Relaxed surfaces of Cu2PtCo3 (P-3m1)

Miller indices refer to the conventional cell with roughly a = 5.2 Å, c = 24.8 Å. A slab's termination, or an adsorbate's site, needn't be the most stable one. Unless it was free, the lattice is the bulk crystal's, which may come from another functional.

A (0001) slab (24 Co, 16 Cu and 8 Pt atoms, net moment 48.2 μB), relaxed in r2SCAN:
48
Lattice="5.1595 0 0 -2.5797 4.4683 0 0 0 36.9257" pbc="T T F"
Cu 1.29 0.745 7.145
Cu 3.869 0.745 7.145
Cu 0 2.979 7.148
Cu 2.58 2.978 7.145
Cu 0 0 9.146
Cu -1.269 2.246 9.152
Cu 1.269 2.246 9.152
Cu 0 4.444 9.152
Pt 2.58 1.489 11.236
Co 0 1.414 11.267
Co -1.355 3.761 11.267
Co 1.355 3.761 11.267
Co 1.219 0.704 13.288
Co 3.941 0.704 13.288
Pt 0 2.979 13.317
Co 2.58 3.061 13.288
Co 0 1.402 15.37
Pt 2.58 1.489 15.355
Co -1.366 3.767 15.37
Co 1.366 3.767 15.37
Co 1.22 0.704 17.433
Co 3.94 0.704 17.433
Pt 0 2.979 17.43
Co 2.58 3.06 17.433
Co 0 1.408 19.492
Pt 2.58 1.489 19.495
Co -1.36 3.764 19.492
Co 1.36 3.764 19.492
Co 1.214 0.701 21.556
Co 3.945 0.701 21.556
Pt 0 2.979 21.571
Co 2.58 3.066 21.556
Co 0 1.407 23.638
Pt 2.58 1.489 23.609
Co -1.361 3.765 23.638
Co 1.361 3.765 23.638
Co 1.224 0.707 25.659
Co 3.935 0.707 25.659
Pt 0 2.979 25.689
Co 2.58 3.055 25.659
Cu 0 0 27.78
Cu 2.58 0.025 27.774
Cu 1.311 2.222 27.774
Cu 3.848 2.222 27.774
Cu 0 1.49 29.78
Cu 2.58 1.489 29.778
Cu -1.289 3.723 29.78
Cu 1.289 3.723 29.78

A (0001) slab with C added as an adsorbate (1 C, 24 Co, 16 Cu and 8 Pt atoms, net moment 47.5 μB), relaxed in r2SCAN with the first 40 atoms held:
49
Lattice="5.1595 0 0 -2.5797 4.4683 0 0 0 36.9257" pbc="T T F"
Cu 1.29 0.745 5.895
Cu 3.869 0.745 5.895
Cu 0 2.979 5.898
Cu 2.58 2.978 5.895
Cu 0 0 7.896
Cu -1.269 2.246 7.902
Cu 1.269 2.246 7.902
Cu 0 4.444 7.902
Co 0 1.414 10.017
Pt 2.58 1.489 9.986
Co -1.355 3.761 10.017
Co 1.355 3.761 10.017
Co 1.219 0.704 12.038
Co 3.941 0.704 12.038
Co 2.58 3.061 12.038
Pt 0 2.979 12.067
Co 0 1.402 14.12
Pt 2.58 1.489 14.105
Co -1.366 3.767 14.12
Co 1.366 3.767 14.12
Co 1.22 0.704 16.183
Co 3.94 0.704 16.183
Pt 0 2.979 16.18
Co 2.58 3.06 16.183
Co 0 1.408 18.242
Pt 2.58 1.489 18.245
Co -1.36 3.764 18.242
Co 1.36 3.764 18.242
Co 1.214 0.701 20.306
Co 3.945 0.701 20.306
Pt 0 2.979 20.321
Co 2.58 3.066 20.306
Co 0 1.407 22.388
Pt 2.58 1.489 22.359
Co -1.361 3.765 22.388
Co 1.361 3.765 22.388
Co 1.224 0.707 24.409
Co 3.935 0.707 24.409
Pt 0 2.979 24.439
Co 2.58 3.055 24.409
Cu 0.004 0.002 26.539
Cu 2.567 0.024 26.531
Cu 1.305 2.211 26.531
Cu 3.841 2.218 26.51
Cu 0.059 1.458 28.581
Cu 2.521 1.455 28.566
Cu 1.288 3.723 28.571
Cu -1.287 3.79 28.581
C 3.861 2.229 29.517

A (0001) slab with CH3 added as an adsorbate (1 C, 24 Co, 16 Cu, 3 H and 8 Pt atoms, net moment 47.7 μB), relaxed in r2SCAN with the first 40 atoms held:
52
Lattice="5.1595 0 0 -2.5797 4.4683 0 0 0 36.9257" pbc="T T F"
Cu 1.29 0.745 5.895
Cu 3.869 0.745 5.895
Cu 0 2.979 5.898
Cu 2.58 2.978 5.895
Cu 0 0 7.896
Cu -1.269 2.246 7.902
Cu 1.269 2.246 7.902
Cu 0 4.444 7.902
Co 0 1.414 10.017
Pt 2.58 1.489 9.986
Co -1.355 3.761 10.017
Co 1.355 3.761 10.017
Co 1.219 0.704 12.038
Co 3.941 0.704 12.038
Co 2.58 3.061 12.038
Pt 0 2.979 12.067
Co 0 1.402 14.12
Pt 2.58 1.489 14.105
Co -1.366 3.767 14.12
Co 1.366 3.767 14.12
Co 1.22 0.704 16.183
Co 3.94 0.704 16.183
Pt 0 2.979 16.18
Co 2.58 3.06 16.183
Co 0 1.408 18.242
Pt 2.58 1.489 18.245
Co -1.36 3.764 18.242
Co 1.36 3.764 18.242
Co 1.214 0.701 20.306
Co 3.945 0.701 20.306
Pt 0 2.979 20.321
Co 2.58 3.066 20.306
Co 0 1.407 22.388
Pt 2.58 1.489 22.359
Co -1.361 3.765 22.388
Co 1.361 3.765 22.388
Co 1.224 0.707 24.409
Co 3.935 0.707 24.409
Pt 0 2.979 24.439
Co 2.58 3.055 24.409
Cu 0.023 0.013 26.509
Cu 2.592 0.044 26.501
Cu 1.335 2.222 26.501
Cu -1.279 2.239 26.615
Cu 1.304 3.73 28.433
Cu 0.042 1.491 28.586
Cu 2.585 1.491 28.581
Cu -1.267 3.756 28.586
C 1.341 0.777 30.247
H 0.465 1.287 30.675
H 2.217 1.276 30.689
H -1.245 4.23 30.67

A (0001) slab with CH3 added as an adsorbate (1 C, 24 Co, 16 Cu, 3 H and 8 Pt atoms, net moment 47.6 μB), relaxed in r2SCAN with the first 40 atoms held:
52
Lattice="5.1595 0 0 -2.5797 4.4683 0 0 0 36.9257" pbc="T T F"
Cu 1.29 0.745 5.895
Cu 3.869 0.745 5.895
Cu 0 2.979 5.898
Cu 2.58 2.978 5.895
Cu 0 0 7.896
Cu -1.269 2.246 7.902
Cu 1.269 2.246 7.902
Cu 0 4.444 7.902
Co 0 1.414 10.017
Pt 2.58 1.489 9.986
Co -1.355 3.761 10.017
Co 1.355 3.761 10.017
Co 1.219 0.704 12.038
Co 3.941 0.704 12.038
Co 2.58 3.061 12.038
Pt 0 2.979 12.067
Co 0 1.402 14.12
Pt 2.58 1.489 14.105
Co -1.366 3.767 14.12
Co 1.366 3.767 14.12
Co 1.22 0.704 16.183
Co 3.94 0.704 16.183
Pt 0 2.979 16.18
Co 2.58 3.06 16.183
Co 0 1.408 18.242
Pt 2.58 1.489 18.245
Co -1.36 3.764 18.242
Co 1.36 3.764 18.242
Co 1.214 0.701 20.306
Co 3.945 0.701 20.306
Pt 0 2.979 20.321
Co 2.58 3.066 20.306
Co 0 1.407 22.388
Pt 2.58 1.489 22.359
Co -1.361 3.765 22.388
Co 1.361 3.765 22.388
Co 1.224 0.707 24.409
Co 3.935 0.707 24.409
Pt 0 2.979 24.439
Co 2.58 3.055 24.409
Cu 0.003 0.003 26.543
Cu 2.549 0.021 26.541
Cu 1.292 2.198 26.541
Cu 3.826 2.21 26.482
Cu 1.272 3.712 28.464
Cu -0.043 1.49 28.559
Cu 2.585 1.492 28.556
Cu -1.31 3.686 28.559
C 3.845 2.215 30.224
H -0.441 1.704 30.656
H 2.964 1.711 30.651
H -1.313 3.227 30.657

A (0001) slab with CH3 added as an adsorbate (1 C, 24 Co, 16 Cu, 3 H and 8 Pt atoms, net moment 47.4 μB), relaxed in r2SCAN with the first 40 atoms held:
52
Lattice="5.1595 0 0 -2.5797 4.4683 0 0 0 36.9257" pbc="T T F"
Cu 1.29 0.745 5.895
Cu 3.869 0.745 5.895
Cu 0 2.979 5.898
Cu 2.58 2.978 5.895
Cu 0 0 7.896
Cu -1.269 2.246 7.902
Cu 1.269 2.246 7.902
Cu 0 4.444 7.902
Co 0 1.414 10.017
Pt 2.58 1.489 9.986
Co -1.355 3.761 10.017
Co 1.355 3.761 10.017
Co 1.219 0.704 12.038
Co 3.941 0.704 12.038
Co 2.58 3.061 12.038
Pt 0 2.979 12.067
Co 0 1.402 14.12
Pt 2.58 1.489 14.105
Co -1.366 3.767 14.12
Co 1.366 3.767 14.12
Co 1.22 0.704 16.183
Co 3.94 0.704 16.183
Pt 0 2.979 16.18
Co 2.58 3.06 16.183
Co 0 1.408 18.242
Pt 2.58 1.489 18.245
Co -1.36 3.764 18.242
Co 1.36 3.764 18.242
Co 1.214 0.701 20.306
Co 3.945 0.701 20.306
Pt 0 2.979 20.321
Co 2.58 3.066 20.306
Co 0 1.407 22.388
Pt 2.58 1.489 22.359
Co -1.361 3.765 22.388
Co 1.361 3.765 22.388
Co 1.224 0.707 24.409
Co 3.935 0.707 24.409
Pt 0 2.979 24.439
Co 2.58 3.055 24.409
Cu 0 0 26.516
Cu 2.58 0.039 26.531
Cu 1.324 2.215 26.531
Cu 3.836 2.215 26.531
Cu 0 1.487 28.507
Cu -1.292 3.725 28.507
Cu 1.292 3.725 28.507
Cu 2.58 1.489 28.696
C 2.58 1.489 30.678
H 2.58 0.465 31.054
H 1.693 2.002 31.054
H 3.467 2.002 31.054
